Relaxed point defects in Sn4B2O11 (P2)

Each is one defect in a periodic cell, named by the atoms that it adds and removes. Nearby atoms may have rearranged, and its site needn't be the most stable one. Unless it was free, the lattice is the bulk crystal's, which may come from another functional.

B in place of one O atom (B25O131Sn48, charge +1), loosely relaxed in r2SCAN:
204
Lattice="6.7198 -6.4299 0.0024 6.7198 6.4299 0.0024 -0.8127 0 27.1319" pbc="T T T"
O 5.011 0.015 0.338
O 5.024 -3.218 0.359
O 11.79 0.005 0.374
O 5.054 3.26 0.354
Sn 5.011 -1.601 1.602
Sn 1.659 0.027 1.63
Sn 5.011 1.64 1.602
Sn 8.381 3.199 1.599
Sn 5.015 -4.812 1.663
O 7.067 -4.804 1.744
Sn 8.371 -3.195 1.687
O 2.951 -1.6 1.705
O 7.059 -1.592 1.727
O 9.678 -1.59 1.718
Sn 8.369 0.013 1.693
O 2.961 1.63 1.693
O 7.057 1.613 1.688
O 9.688 1.603 1.661
Sn 5.013 4.842 1.675
O 7.086 4.828 1.838
O 4.962 0.007 2.936
O 4.969 -3.161 3.024
O 11.708 0.028 3.009
O 4.989 3.212 2.996
O 1.719 0.044 3.744
O 8.459 3.105 3.667
O 8.368 -3.174 3.768
O 8.351 0.025 3.784
Sn 8.15 4.741 4.703
Sn 5.12 0.097 4.902
Sn 5.123 -3.248 5.047
Sn 1.683 1.658 5.04
Sn 4.946 3.245 5.04
O 6.373 -4.874 5.098
O 6.279 -1.555 5.11
Sn 8.37 -1.575 5.093
O 10.398 -1.575 5.115
Sn 11.669 0.035 5.052
Sn 8.406 1.61 5.12
O 6.343 1.688 5.097
O 10.45 1.676 5.13
O 6.226 4.861 5.056
O 3.72 1.586 5.173
O 3.577 -1.374 5.526
O 8.324 3.332 6.316
O 8.356 -3.204 6.398
O 8.351 0.022 6.423
O 1.804 -0.105 6.481
B 2.853 -0.981 6.664
O 5.122 -3.133 7.08
O 11.815 0.067 7.122
O 5.093 3.238 7.098
O 3.016 -1.418 7.975
Sn 5.27 -1.398 8.248
O 9.737 1.72 8.233
O 9.799 -1.556 8.31
Sn 5.054 1.535 8.288
O 2.982 1.579 8.286
Sn 5.027 -4.71 8.366
O 7.11 1.618 8.432
Sn 8.341 3.238 8.404
Sn 5.073 4.858 8.356
O 7.071 -4.71 8.472
Sn 8.513 -3.155 8.47
O 7.245 -1.544 8.509
Sn 8.526 0.067 8.509
O 7.116 4.919 8.48
Sn 1.575 0.146 8.748
O 4.964 -3.003 9.651
O 11.712 0.09 9.73
O 4.993 3.198 9.675
O 4.92 0.06 9.819
O 8.763 3.281 10.342
O 8.736 -3.355 10.437
O 8.81 0.016 10.47
O 2.142 -0.183 10.585
B 5.423 -2.943 10.987
B 12.196 0.172 11.05
B 5.425 3.345 11.004
B 5.433 0.19 11.106
O 6.747 -5.768 11.173
O 6.669 -2.429 11.185
O 6.674 0.744 11.229
O 6.634 3.959 11.178
B 7.935 -2.973 11.438
B 7.94 3.498 11.384
B 7.966 0.273 11.476
B 1.289 0.196 11.556
O 4.625 -3.355 11.997
O 4.617 2.999 12.028
O 4.639 -0.172 12.132
O 11.387 -0.153 12.071
O 8.349 -3.112 12.746
O 8.364 3.304 12.681
O 8.381 0.104 12.779
O 1.671 0.119 12.86
B 5.074 -3.464 13.31
B 5.08 2.936 13.335
B 5.108 -0.27 13.42
B 11.826 -0.259 13.38
O 6.309 -4.038 13.509
O 6.334 2.409 13.531
O 6.353 -0.82 13.6
O 6.345 5.61 13.579
B 7.584 2.935 13.739
B 7.557 -3.516 13.771
B 7.602 -0.292 13.814
B 0.865 -0.31 13.862
O 4.309 -3.056 14.343
O 4.327 0.138 14.437
O 11.04 0.145 14.394
O 4.308 3.345 14.362
O 8.045 3.036 15.033
O 8.009 -3.462 15.069
O 8.065 -0.21 15.106
O 1.315 -0.267 15.153
B 4.727 -2.948 15.669
B 4.758 0.279 15.743
B 11.459 0.272 15.713
B 4.735 3.472 15.681
O 6.033 -5.651 15.91
O 6.019 -2.452 15.892
O 6.055 0.785 15.925
O 6.027 3.974 15.884
B 7.213 -3.073 16.098
B 0.496 0.151 16.145
B 7.248 0.16 16.121
B 7.235 3.375 16.073
O 3.934 -3.306 16.672
O 3.959 -0.07 16.739
O 10.666 -0.088 16.71
O 3.942 3.123 16.687
O 7.659 -3.211 17.419
O 7.681 0.002 17.438
O 7.676 3.221 17.396
O 0.929 0.016 17.459
O 5.542 -4.808 18.699
Sn 4.2 -3.207 18.655
O 5.544 -1.599 18.7
Sn 4.203 0.01 18.704
Sn 10.921 0.008 18.684
O 5.547 1.622 18.706
Sn 4.202 3.222 18.666
O 5.545 4.831 18.692
Sn 7.584 -4.813 18.819
O 2.893 -1.607 18.84
Sn 7.587 -1.606 18.803
O 9.614 -1.607 18.843
Sn 7.587 1.612 18.794
O 9.613 1.613 18.836
Sn 7.586 4.821 18.799
O 2.892 1.617 18.853
O 7.547 3.216 20.046
O 7.546 -3.206 20.062
O 0.827 -0.001 20.057
O 7.546 0.005 20.054
O 4.254 -3.208 20.746
O 4.257 0.007 20.765
O 10.98 0.007 20.757
O 4.262 3.227 20.752
Sn 4.224 -1.606 22.044
Sn 4.225 1.622 22.045
Sn 10.945 1.616 22.044
O 6.285 -4.814 22.11
Sn 7.583 -3.205 22.118
O 2.166 -1.602 22.078
O 6.282 -1.602 22.112
O 8.886 -1.6 22.079
Sn 10.946 -1.598 22.051
Sn 0.864 0.008 22.102
Sn 7.582 0.004 22.108
O 2.166 1.618 22.075
O 6.283 1.613 22.11
O 8.885 1.611 22.075
Sn 7.583 3.219 22.098
O 6.286 4.828 22.117
O 4.211 -3.21 23.366
O 4.208 0.009 23.363
O 10.932 0.012 23.372
O 4.208 3.225 23.368
O 0.884 0.023 24.145
O 7.598 3.211 24.141
O 7.594 -3.2 24.163
O 7.588 0.002 24.156
O 5.529 -4.81 25.448
Sn 7.582 -4.805 25.45
Sn 4.221 -3.207 25.41
Sn 4.222 0.012 25.402
Sn 10.945 0.011 25.424
O 5.525 1.621 25.445
Sn 7.58 1.605 25.44
Sn 4.224 3.234 25.411
O 5.533 4.837 25.428
Sn 7.583 4.833 25.405
O 2.915 -1.599 25.458
O 5.523 -1.599 25.455
Sn 7.581 -1.597 25.461
O 9.636 -1.592 25.468
O 2.917 1.625 25.471
O 9.635 1.614 25.469
O 0.835 -0.002 26.74
O 7.555 3.236 26.724
O 7.565 -3.204 26.774
O 7.563 0.009 26.77

B in place of one O atom (B25O131Sn48, charge +3), loosely relaxed in r2SCAN:
204
Lattice="6.7198 -6.4299 0.0024 6.7198 6.4299 0.0024 -0.8127 0 27.1319" pbc="T T T"
O 5.02 -3.2 0.407
O 5.009 0.024 0.387
O 11.785 0.013 0.401
O 5.049 3.26 0.391
Sn 5.012 -1.582 1.636
Sn 1.655 0.032 1.633
Sn 5.01 1.642 1.626
Sn 8.379 3.213 1.605
Sn 5.014 -4.805 1.662
Sn 8.37 -3.185 1.685
Sn 11.731 -1.579 1.676
Sn 8.368 0.016 1.688
O 7.06 1.623 1.746
O 9.684 1.617 1.714
O 7.067 -4.797 1.792
O 2.949 -1.589 1.763
O 7.057 -1.584 1.781
O 9.677 -1.584 1.765
O 2.955 1.633 1.752
O 7.086 4.837 1.885
O 4.965 0.018 3.01
O 11.71 0.04 3.024
O 4.987 3.223 3.018
O 4.964 -3.152 3.059
O 8.461 3.14 3.695
O 8.368 -3.169 3.783
O 8.356 0.044 3.791
O 1.709 0.052 3.764
Sn 8.142 4.77 4.722
Sn 11.668 0.044 5.046
Sn 5.129 0.105 4.984
Sn 1.681 1.662 5.036
Sn 4.945 3.256 5.039
O 6.374 -4.865 5.112
Sn 5.131 -3.243 5.053
O 6.275 -1.556 5.114
Sn 8.37 -1.557 5.076
O 10.399 -1.566 5.114
Sn 8.408 1.627 5.106
O 6.342 1.704 5.107
O 10.456 1.69 5.136
O 6.224 4.869 5.063
O 3.719 1.597 5.182
O 3.583 -1.37 5.515
O 8.328 3.355 6.302
O 8.349 -3.192 6.37
O 1.787 -0.123 6.426
O 8.346 0.039 6.397
B 2.868 -0.949 6.651
O 5.098 -3.123 7.072
O 11.79 0.071 7.104
O 5.076 3.26 7.088
O 3.036 -1.363 7.96
O 2.96 1.564 8.231
O 9.712 1.729 8.189
O 9.773 -1.551 8.268
Sn 5.225 -1.433 8.289
Sn 5.022 1.588 8.307
Sn 5.001 -4.715 8.358
O 7.049 -4.708 8.423
Sn 8.495 -3.151 8.446
O 7.212 -1.532 8.427
O 7.081 1.628 8.368
Sn 8.321 3.247 8.399
Sn 5.051 4.877 8.358
Sn 8.505 0.074 8.488
O 7.112 4.941 8.452
Sn 1.545 0.17 8.811
O 4.928 -3.022 9.64
O 11.705 0.097 9.708
O 4.961 3.218 9.661
O 4.926 0.055 9.758
O 8.776 3.279 10.317
O 8.74 -3.378 10.397
O 8.834 0.007 10.431
O 2.24 -0.198 10.59
B 5.414 -2.971 10.989
B 12.229 0.15 11.032
B 5.419 3.341 11.006
O 6.817 -5.866 11.071
O 6.671 -2.471 11.123
B 5.454 0.169 11.077
O 6.641 3.929 11.13
O 6.695 0.712 11.156
B 7.937 -3.005 11.414
B 7.989 0.253 11.449
B 7.946 3.476 11.372
B 1.354 0.146 11.558
O 4.623 -3.385 11.989
O 4.617 2.984 12.017
O 4.662 -0.202 12.087
O 11.427 -0.142 12.055
O 8.349 -3.148 12.71
O 8.394 0.086 12.743
O 8.369 3.278 12.657
O 1.697 0.087 12.859
B 5.078 -3.499 13.311
B 5.085 2.913 13.335
B 5.125 -0.3 13.395
B 11.852 -0.27 13.378
O 6.319 -4.072 13.471
O 6.343 2.387 13.497
O 6.374 -0.845 13.553
O 6.369 5.588 13.556
B 7.586 2.923 13.73
B 7.56 -3.534 13.754
B 7.615 -0.302 13.792
B 0.881 -0.329 13.868
O 4.318 -3.084 14.336
O 4.342 0.108 14.403
O 11.059 0.13 14.38
O 4.314 3.321 14.354
O 8.008 -3.451 15.044
O 8.042 3.048 15.015
O 8.069 -0.196 15.077
O 1.322 -0.263 15.152
B 4.732 -2.957 15.668
B 4.762 0.265 15.721
B 11.467 0.267 15.708
B 4.735 3.464 15.68
O 6.039 -5.647 15.897
O 6.022 -2.45 15.875
O 6.055 0.781 15.895
O 6.025 3.975 15.872
B 7.214 -3.072 16.086
B 0.498 0.154 16.146
B 7.25 0.162 16.1
B 7.234 3.38 16.065
O 3.938 -3.311 16.667
O 3.962 -0.077 16.716
O 10.672 -0.091 16.701
O 3.94 3.122 16.682
O 7.661 -3.215 17.404
O 7.681 0.002 17.417
O 7.677 3.223 17.385
O 0.927 0.016 17.458
O 5.541 -4.809 18.704
Sn 4.2 -3.209 18.654
O 5.543 -1.6 18.697
Sn 4.202 0.008 18.69
Sn 10.921 0.006 18.681
O 5.546 1.62 18.699
Sn 4.201 3.221 18.664
O 5.545 4.829 18.696
Sn 7.583 -4.813 18.819
O 2.894 -1.607 18.838
Sn 7.586 -1.606 18.789
O 9.614 -1.607 18.841
Sn 7.587 1.611 18.781
O 9.613 1.612 18.835
Sn 7.587 4.82 18.798
O 2.892 1.614 18.851
O 7.546 0.004 20.048
O 7.547 3.213 20.045
O 7.546 -3.203 20.06
O 0.826 -0.002 20.062
O 4.252 -3.204 20.757
O 4.256 0.01 20.768
O 10.979 0.009 20.766
O 4.261 3.229 20.761
Sn 4.222 -1.599 22.043
Sn 10.944 -1.595 22.049
Sn 4.222 1.623 22.044
Sn 10.943 1.621 22.044
O 6.283 -4.809 22.139
Sn 7.58 -3.203 22.113
O 2.161 -1.6 22.105
O 6.281 -1.598 22.139
O 8.882 -1.597 22.106
Sn 0.861 0.012 22.103
Sn 7.579 0.009 22.099
O 2.163 1.621 22.103
O 6.281 1.615 22.137
O 8.882 1.615 22.103
Sn 7.58 3.22 22.095
O 6.285 4.83 22.147
O 4.208 -3.202 23.385
O 4.205 0.013 23.383
O 10.929 0.016 23.387
O 4.205 3.228 23.385
O 7.59 -3.193 24.182
O 0.878 0.028 24.166
O 7.585 0.006 24.173
O 7.594 3.219 24.162
Sn 7.576 -4.799 25.448
Sn 4.215 -3.197 25.416
Sn 4.215 0.021 25.41
Sn 10.939 0.021 25.421
Sn 7.574 1.612 25.437
Sn 4.218 3.24 25.414
Sn 7.575 4.84 25.409
O 5.521 -4.799 25.503
O 2.91 -1.59 25.514
O 5.515 -1.59 25.511
Sn 7.575 -1.589 25.462
O 9.634 -1.585 25.519
O 2.912 1.631 25.524
O 5.518 1.627 25.499
O 9.631 1.626 25.522
O 5.524 4.844 25.481
O 7.552 3.244 26.748
O 7.563 -3.199 26.796
O 0.832 0.007 26.765
O 7.56 0.018 26.792

B in place of one O atom (B25O131Sn48, charge -1), loosely relaxed in r2SCAN:
204
Lattice="6.7198 -6.4299 0.0024 6.7198 6.4299 0.0024 -0.8127 0 27.1319" pbc="T T T"
O 5.026 -3.24 0.325
O 11.693 0.008 0.342
O 5.026 3.254 0.325
O 4.945 0.009 0.421
O 2.892 -1.768 1.335
O 2.892 1.785 1.334
Sn 4.859 -1.653 1.626
O 9.597 -1.577 1.564
O 9.598 1.596 1.563
Sn 4.857 1.669 1.629
O 6.975 -4.773 1.682
Sn 8.267 -3.17 1.7
Sn 11.656 -1.597 1.657
Sn 1.585 0.009 1.658
Sn 8.303 0.01 1.713
Sn 11.656 1.611 1.658
Sn 8.266 3.187 1.699
O 6.975 4.791 1.683
O 6.921 -1.536 1.778
O 6.919 1.554 1.779
O 4.91 -3.2 2.974
O 11.674 0.007 2.955
O 4.911 3.218 2.975
O 4.186 0.01 3.166
B 2.624 0.01 3.54
O 8.49 -3.112 3.714
O 8.545 0.01 3.744
O 8.49 3.133 3.714
O 6.461 -4.837 4.921
O 6.446 -1.55 4.894
O 6.448 1.568 4.894
O 6.459 4.855 4.921
Sn 5.203 -3.228 5.029
Sn 1.882 -1.57 4.993
Sn 11.864 0.01 5.016
Sn 1.883 1.592 4.993
Sn 5.203 3.243 5.031
Sn 8.51 -1.592 5.068
O 10.574 -1.596 5.119
Sn 5.114 0.01 5.14
Sn 8.511 1.614 5.068
O 10.573 1.613 5.119
O 3.962 -1.68 5.39
O 3.962 1.698 5.391
O 8.432 -3.224 6.339
O 8.43 3.247 6.339
O 1.705 0.012 6.432
O 8.451 0.011 6.378
O 5.313 -3.234 7.107
O 11.95 0.007 7.087
O 5.315 3.249 7.109
O 5.298 0.007 7.156
Sn 5.178 -4.823 8.337
O 3.15 -1.61 8.331
Sn 5.171 -1.619 8.35
O 9.862 -1.6 8.285
O 3.152 1.629 8.328
O 9.861 1.619 8.285
Sn 5.179 4.839 8.34
Sn 8.543 -3.211 8.425
Sn 5.173 1.635 8.351
Sn 8.542 3.234 8.426
O 7.208 -4.805 8.511
O 7.216 -1.596 8.46
Sn 1.83 0.014 8.457
Sn 8.548 0.012 8.459
O 7.216 1.625 8.46
O 7.209 4.839 8.513
O 5.059 -3.214 9.731
O 5.076 0.012 9.731
O 11.777 0.013 9.727
O 5.064 3.238 9.733
O 8.773 -3.256 10.425
O 2.069 -0.063 10.448
O 8.778 -0.069 10.446
O 8.757 3.127 10.426
B 5.484 -3.046 11.047
B 5.492 0.173 11.047
B 12.208 0.168 11.046
B 5.486 3.394 11.051
O 6.688 -5.66 11.256
O 6.679 -2.429 11.256
O 6.691 0.787 11.264
O 6.685 4.001 11.27
B 7.979 -2.935 11.432
B 1.266 0.269 11.446
B 7.983 0.275 11.448
B 7.978 3.477 11.436
O 4.656 -3.397 12.063
O 4.663 -0.176 12.064
O 11.378 -0.181 12.062
O 4.656 3.041 12.064
O 8.396 -3.084 12.756
O 1.679 0.131 12.77
O 8.402 0.129 12.769
O 8.401 3.332 12.759
B 5.11 -3.47 13.359
B 5.112 -0.253 13.36
B 11.829 -0.252 13.36
B 5.109 2.964 13.361
O 6.358 -3.997 13.583
O 6.36 -0.781 13.588
O 6.356 2.435 13.588
O 6.356 5.65 13.588
B 7.611 -3.471 13.782
B 0.889 -0.258 13.791
B 7.613 -0.258 13.792
B 7.611 2.955 13.786
O 4.323 -3.076 14.389
O 4.323 0.139 14.389
O 11.041 0.145 14.388
O 4.32 3.357 14.39
O 8.062 -3.394 15.091
O 1.338 -0.185 15.1
O 8.062 -0.182 15.099
O 8.061 3.037 15.094
B 4.746 -2.942 15.7
B 4.744 0.272 15.7
B 11.462 0.275 15.7
B 4.744 3.488 15.701
O 6.033 -5.646 15.914
O 6.036 -2.433 15.913
O 6.034 0.782 15.914
O 6.034 3.998 15.914
B 7.238 -3.045 16.104
B 0.512 0.171 16.109
B 7.235 0.171 16.108
B 7.236 3.389 16.107
O 3.95 -3.294 16.705
O 3.947 -0.079 16.705
O 10.667 -0.08 16.705
O 3.949 3.135 16.706
O 7.66 -3.206 17.433
O 0.935 0.012 17.438
O 7.659 0.012 17.436
O 7.659 3.229 17.436
O 5.526 -4.807 18.709
Sn 4.185 -3.204 18.681
O 5.526 -1.593 18.706
Sn 4.184 0.012 18.681
Sn 10.905 0.012 18.681
O 5.526 1.622 18.707
Sn 4.184 3.225 18.682
O 5.526 4.837 18.709
Sn 7.567 -4.816 18.817
O 2.874 -1.6 18.836
Sn 7.568 -1.601 18.81
O 9.594 -1.6 18.835
O 2.874 1.615 18.837
Sn 7.568 1.617 18.811
O 9.594 1.615 18.835
Sn 7.567 4.832 18.818
O 7.514 -3.207 20.063
O 0.797 0.007 20.067
O 7.516 0.006 20.059
O 7.515 3.221 20.063
O 4.205 -3.204 20.755
O 4.205 0.009 20.755
O 10.922 0.009 20.755
O 4.205 3.224 20.755
O 6.215 -4.814 22.096
Sn 7.511 -3.204 22.129
O 2.096 -1.6 22.065
Sn 4.156 -1.597 22.058
O 6.214 -1.596 22.095
O 8.815 -1.599 22.068
Sn 10.876 -1.598 22.059
Sn 0.796 0.009 22.137
Sn 7.515 0.009 22.12
O 2.095 1.619 22.065
Sn 4.156 1.615 22.058
O 6.215 1.615 22.094
O 8.815 1.617 22.067
Sn 10.876 1.617 22.057
Sn 7.511 3.225 22.128
O 6.215 4.833 22.096
O 4.124 -3.204 23.363
O 4.111 0.009 23.368
O 10.837 0.01 23.362
O 4.125 3.221 23.363
O 7.504 -3.204 24.159
O 0.799 0.009 24.17
O 7.5 0.01 24.155
O 7.504 3.221 24.158
O 5.419 -4.82 25.368
Sn 4.123 -3.211 25.421
O 5.402 -1.58 25.399
O 9.524 -1.599 25.438
Sn 4.098 0.007 25.44
Sn 10.835 0.007 25.427
O 5.401 1.597 25.399
O 9.525 1.615 25.438
Sn 4.123 3.23 25.421
O 5.419 4.837 25.368
Sn 7.466 -4.801 25.494
O 2.803 -1.605 25.458
Sn 7.463 -1.59 25.468
O 2.806 1.621 25.458
Sn 7.464 1.608 25.468
Sn 7.464 4.817 25.493
O 7.354 -3.164 26.747
O 0.683 0.008 26.749
O 7.353 3.181 26.748
O 7.416 0.009 26.765

B in place of one O atom (B25O131Sn48, charge +2, atomic moments summing to 0.9 μB), loosely relaxed in r2SCAN:
204
Lattice="6.7198 -6.4299 0.0024 6.7198 6.4299 0.0024 -0.8127 0 27.1319" pbc="T T T"
O 5.018 -3.206 0.387
O 5.006 0.025 0.367
O 11.781 0.012 0.391
O 5.044 3.263 0.378
Sn 5.008 -1.586 1.622
Sn 1.653 0.03 1.633
Sn 5.006 1.646 1.62
Sn 8.376 3.211 1.598
Sn 5.008 -4.805 1.666
Sn 8.367 -3.188 1.68
O 2.947 -1.591 1.733
O 9.671 -1.586 1.74
Sn 11.726 -1.578 1.682
Sn 8.367 0.016 1.687
O 2.953 1.633 1.724
O 7.056 1.622 1.719
O 9.679 1.615 1.687
O 7.063 -4.799 1.77
O 7.056 -1.586 1.753
O 7.082 4.835 1.861
O 4.963 -3.151 3.04
O 4.958 0.016 2.972
O 11.704 0.039 3.018
O 4.984 3.223 3.009
O 8.46 3.131 3.679
O 8.366 -3.17 3.771
O 8.352 0.039 3.784
O 1.715 0.054 3.752
Sn 8.149 4.765 4.721
Sn 5.124 0.106 4.939
Sn 5.129 -3.238 5.045
Sn 1.681 1.663 5.044
Sn 4.946 3.257 5.039
O 6.375 -4.862 5.1
Sn 8.375 -1.562 5.085
O 10.401 -1.564 5.111
O 6.281 -1.548 5.11
Sn 11.67 0.047 5.05
Sn 8.41 1.625 5.114
O 6.346 1.701 5.098
O 10.454 1.69 5.129
O 6.226 4.873 5.055
O 3.719 1.599 5.179
O 3.581 -1.362 5.522
O 8.328 3.349 6.308
O 8.35 -3.191 6.382
O 8.35 0.035 6.409
O 1.791 -0.107 6.453
B 2.86 -0.953 6.659
O 5.107 -3.126 7.072
O 11.805 0.074 7.111
O 5.089 3.259 7.089
O 3.022 -1.38 7.969
O 9.726 1.731 8.21
O 9.788 -1.548 8.286
Sn 5.248 -1.411 8.27
O 2.97 1.577 8.254
Sn 5.037 1.569 8.297
Sn 5.014 -4.707 8.364
O 7.06 -4.704 8.449
O 7.099 1.631 8.402
Sn 8.334 3.253 8.402
Sn 5.063 4.874 8.36
Sn 8.509 -3.148 8.458
O 7.232 -1.534 8.47
Sn 8.519 0.076 8.499
O 7.113 4.938 8.471
Sn 1.564 0.163 8.787
O 4.945 -3.006 9.644
O 11.705 0.1 9.718
O 4.977 3.212 9.666
O 4.931 0.065 9.792
O 8.778 3.284 10.332
O 8.747 -3.364 10.416
O 8.831 0.014 10.45
O 2.221 -0.184 10.59
B 5.421 -2.954 10.985
B 12.22 0.16 11.035
B 5.423 3.34 11.003
O 6.8 -5.842 11.101
B 5.452 0.181 11.092
O 6.675 -2.456 11.152
O 6.694 0.726 11.197
O 6.642 3.934 11.154
B 7.941 -2.994 11.424
B 7.948 3.479 11.378
B 7.987 0.259 11.463
B 1.339 0.159 11.555
O 4.626 -3.369 11.989
O 4.618 2.99 12.021
O 4.66 -0.192 12.11
O 11.415 -0.134 12.062
O 8.351 -3.142 12.726
O 8.369 3.279 12.669
O 8.397 0.083 12.761
O 1.688 0.091 12.86
B 5.078 -3.491 13.305
B 5.083 2.917 13.333
B 5.125 -0.297 13.407
B 11.844 -0.266 13.376
O 6.315 -4.07 13.481
O 6.338 2.389 13.513
O 6.373 -0.845 13.575
O 6.358 5.589 13.564
B 7.585 2.92 13.734
B 7.557 -3.538 13.758
B 7.616 -0.307 13.802
B 0.874 -0.331 13.863
O 4.316 -3.083 14.336
O 4.34 0.103 14.42
O 11.051 0.129 14.385
O 4.309 3.32 14.357
O 8.043 3.037 15.023
O 8.005 -3.468 15.054
O 8.072 -0.209 15.092
O 1.317 -0.277 15.151
B 4.729 -2.96 15.665
B 4.763 0.261 15.731
B 11.464 0.263 15.708
B 4.732 3.46 15.679
O 6.038 -5.655 15.901
O 6.02 -2.457 15.882
O 6.057 0.774 15.908
O 6.024 3.967 15.877
B 7.213 -3.079 16.089
B 0.498 0.146 16.144
B 7.253 0.156 16.11
B 7.234 3.373 16.068
O 3.934 -3.313 16.666
O 3.961 -0.078 16.727
O 10.669 -0.093 16.703
O 3.937 3.118 16.683
O 7.662 -3.215 17.409
O 7.684 0 17.428
O 7.678 3.22 17.39
O 0.931 0.015 17.457
O 5.543 -4.81 18.698
Sn 4.199 -3.209 18.651
O 5.545 -1.602 18.696
Sn 4.203 0.006 18.697
Sn 10.92 0.005 18.679
O 5.547 1.619 18.701
Sn 4.201 3.22 18.662
O 5.546 4.829 18.692
Sn 7.585 -4.813 18.819
O 2.894 -1.609 18.838
Sn 7.587 -1.607 18.797
O 9.615 -1.609 18.841
Sn 7.588 1.61 18.787
O 9.614 1.611 18.833
Sn 7.587 4.819 18.798
O 2.893 1.613 18.852
O 7.547 3.213 20.049
O 7.545 -3.206 20.063
O 0.826 -0.003 20.061
O 7.545 0.003 20.054
O 4.252 -3.206 20.751
O 4.256 0.009 20.767
O 10.979 0.009 20.76
O 4.261 3.228 20.757
Sn 4.221 -1.603 22.046
Sn 4.221 1.624 22.048
Sn 10.942 1.619 22.046
O 6.28 -4.812 22.124
Sn 7.579 -3.205 22.12
O 2.162 -1.6 22.093
O 6.278 -1.6 22.125
O 8.882 -1.598 22.095
Sn 10.942 -1.594 22.051
Sn 0.859 0.01 22.108
Sn 7.578 0.007 22.109
O 2.163 1.619 22.091
O 6.279 1.615 22.122
O 8.882 1.614 22.09
Sn 7.578 3.22 22.103
O 6.281 4.83 22.131
O 4.207 -3.205 23.379
O 4.205 0.012 23.377
O 10.927 0.015 23.384
O 4.204 3.229 23.38
O 7.586 -3.196 24.176
O 0.876 0.026 24.16
O 7.581 0.003 24.167
O 7.592 3.218 24.156
Sn 4.212 -3.2 25.418
Sn 4.212 0.021 25.411
Sn 10.935 0.019 25.428
Sn 7.572 1.61 25.437
Sn 4.214 3.238 25.418
Sn 7.574 4.838 25.411
O 5.518 -4.803 25.479
Sn 7.573 -4.802 25.45
O 2.908 -1.592 25.49
O 5.512 -1.592 25.488
Sn 7.572 -1.592 25.463
O 9.63 -1.587 25.495
O 2.909 1.631 25.5
O 5.516 1.627 25.478
O 9.628 1.623 25.497
O 5.522 4.842 25.459
O 7.549 3.239 26.735
O 7.558 -3.2 26.784
O 0.829 0.006 26.756
O 7.556 0.016 26.781
